Relaxed structures: Fm-3m Au(100) on Fd-3m CoCr2O4(100)

4 cells of Au(100) on 1 of CoCr2O4(100), with [01-1] along [011]; the film is strained by +1.0% and +1.0% in the plane and −1.7% along its normal. The learned potential PET-MAD placed the film on the substrate, for up to three pairs of terminations. DFT then relaxed up to 6 Å on each side of the interface, with the rest of the substrate held and the rest of the film rigid, and the same atoms of each slab alone.

The interface (Au24Co9Cr18O36), relaxed in r2SCAN+rVV10:
87
Lattice="5.8707 0 0 0 5.8707 0 0 0 44.8" pbc="T T F"
O 1.274 0.943 6.929
O 4.358 5.596 6.906
Cr 2.889 0.494 7.272
Co 5.846 0.055 7.964
O 2.992 1.593 9.02
O 2.875 4.175 9.071
Cr 1.483 2.883 9.216
O 0.007 4.242 9.197
O 5.824 1.663 9.279
Cr 4.352 2.994 9.27
Co 2.94 5.802 10.203
O 1.328 2.924 11.179
O 4.535 2.963 11.204
Cr 0.02 4.411 11.238
O 1.333 0.003 11.335
Cr 5.854 1.473 11.257
O 4.54 5.866 11.339
Co 2.923 2.937 12.314
O 0 1.339 13.24
O 0 4.532 13.24
Cr 1.468 0 13.331
Cr 4.403 0 13.331
O 2.935 1.339 13.422
O 2.935 4.532 13.422
Co 0 2.935 14.369
O 1.596 0 15.316
O 4.275 0 15.316
Cr 2.935 1.468 15.407
Cr 2.935 4.403 15.407
O 1.596 2.935 15.498
O 4.275 2.935 15.498
Co 0 0 16.445
O 2.935 1.596 17.392
O 2.935 4.275 17.392
Cr 1.468 2.935 17.482
Cr 4.403 2.935 17.482
O 0 1.596 17.573
O 0 4.275 17.573
Co 2.935 0 18.52
O 1.339 2.935 19.467
O 4.532 2.935 19.467
O 1.339 0 19.649
O 4.532 0 19.649
Cr 0 1.468 19.558
Cr 0 4.403 19.558
Co 2.936 2.939 20.602
O 0.012 1.336 21.54
O 0.017 4.53 21.54
Cr 1.485 0.001 21.624
Cr 4.427 5.861 21.647
O 2.973 1.331 21.727
O 2.96 4.533 21.739
Co 0.049 2.936 22.726
O 1.648 0.022 23.579
O 1.711 2.907 23.639
O 4.262 5.861 23.607
Cr 2.944 1.498 23.663
Cr 2.92 4.374 23.703
O 4.294 2.948 23.912
Co 0.034 0.019 24.645
O 0.366 4.306 25.553
Cr 5.05 3.051 25.69
O 5.68 1.424 25.814
Au 3.663 4.238 27.59
Au 3.705 1.288 27.678
Au 0.942 1.299 27.832
Au 0.837 4.246 27.817
Au 5.214 2.767 29.73
Au 5.207 5.704 29.725
Au 2.314 2.778 29.783
Au 2.328 5.691 29.756
Au 0.842 1.291 31.776
Au 3.787 1.298 31.763
Au 0.837 4.237 31.764
Au 3.784 4.235 31.765
Au 2.316 2.764 33.778
Au 5.251 2.764 33.778
Au 2.316 5.699 33.778
Au 5.251 5.699 33.778
Au 0.845 1.289 35.809
Au 3.78 1.289 35.809
Au 0.845 4.225 35.809
Au 3.78 4.225 35.809
Au 2.314 2.758 37.806
Au 5.25 2.758 37.806
Au 2.314 5.693 37.806
Au 5.25 5.693 37.806

The strained slab of Fm-3m Au(100) alone (Au24), relaxed in r2SCAN+rVV10:
24
Lattice="5.8707 0 0 0 5.8707 0 0 0 24" pbc="T T F"
Au 0.892 1.287 6.998
Au 3.829 1.288 6.998
Au 0.892 4.222 6.998
Au 3.829 4.222 6.997
Au 2.358 2.755 8.978
Au 5.294 2.755 8.979
Au 2.359 5.69 8.978
Au 5.294 5.69 8.979
Au 0.889 1.288 10.998
Au 3.824 1.288 10.998
Au 0.889 4.223 10.998
Au 3.824 4.224 10.998
Au 2.355 2.755 13.009
Au 5.29 2.755 13.009
Au 2.355 5.691 13.009
Au 5.29 5.691 13.009
Au 0.884 1.281 15.041
Au 3.82 1.281 15.041
Au 0.884 4.216 15.041
Au 3.82 4.216 15.041
Au 2.354 2.75 17.038
Au 5.289 2.75 17.038
Au 2.354 5.685 17.038
Au 5.289 5.685 17.038

The interface (Au24Co9Cr18O36), relaxed in r2SCAN+rVV10:
87
Lattice="5.8707 0 0 0 5.8707 0 0 0 44.8" pbc="T T F"
O 4.264 0.396 6.909
O 1.461 2.316 7.296
Cr 2.861 1.28 7.379
Co 5.339 0.039 8.379
Cr 1.395 2.934 9.1
O 2.88 4.177 9.23
O 2.974 1.539 9.313
O 5.774 4.269 9.323
O 5.75 1.637 9.46
Cr 4.267 2.959 9.548
Co 2.92 5.746 10.388
O 1.301 2.946 11.268
Cr 0.012 1.48 11.423
O 4.528 2.964 11.427
Cr 0.025 4.402 11.424
O 1.327 5.868 11.511
O 4.547 5.855 11.51
Co 2.854 2.935 12.462
O 0 1.339 13.41
O 0 4.532 13.41
Cr 1.468 0 13.501
Cr 4.403 0 13.501
O 2.935 1.339 13.591
O 2.935 4.532 13.591
Co 0 2.935 14.538
O 1.596 0 15.486
O 4.275 0 15.486
Cr 2.935 1.468 15.576
Cr 2.935 4.403 15.576
O 1.596 2.935 15.667
O 4.275 2.935 15.667
Co 0 0 16.614
O 2.935 1.596 17.561
O 2.935 4.275 17.561
O 0 1.596 17.743
Cr 1.468 2.935 17.652
Cr 4.403 2.935 17.652
O 0 4.275 17.743
Co 2.935 0 18.69
O 1.339 2.935 19.637
O 4.532 2.935 19.637
Cr 0 1.468 19.727
Cr 0 4.403 19.727
O 1.339 0 19.818
O 4.532 0 19.818
Co 2.936 2.921 20.776
O 0.001 1.33 21.695
O 5.867 4.547 21.696
Cr 1.454 0.002 21.811
Cr 4.398 0.017 21.808
O 2.911 1.322 21.896
O 2.929 4.545 21.906
Co 0.095 2.935 22.807
O 4.265 0 23.773
O 4.292 2.926 23.791
Cr 2.932 4.369 23.817
O 1.588 5.857 23.838
Cr 2.907 1.5 23.906
O 1.654 2.971 23.9
Co 5.848 5.776 24.952
Cr 4.963 2.532 25.582
O 3.372 1.731 25.748
O 5.268 4.262 25.919
Au 0.418 1.086 27.394
Au 3.296 0.997 27.83
Au 0.608 4.021 27.803
Au 3.381 4.043 27.876
Au 4.879 2.564 29.739
Au 1.894 2.577 29.783
Au 1.871 5.562 29.789
Au 4.879 5.559 29.755
Au 0.437 1.155 31.796
Au 3.378 1.151 31.77
Au 0.439 4.087 31.769
Au 3.389 4.084 31.795
Au 1.911 2.623 33.793
Au 4.846 2.623 33.793
Au 1.911 5.558 33.793
Au 4.846 5.558 33.793
Au 0.44 1.149 35.825
Au 3.376 1.149 35.825
Au 0.44 4.084 35.825
Au 3.376 4.084 35.825
Au 1.91 2.617 37.822
Au 4.845 2.617 37.822
Au 1.91 5.553 37.822
Au 4.845 5.553 37.822
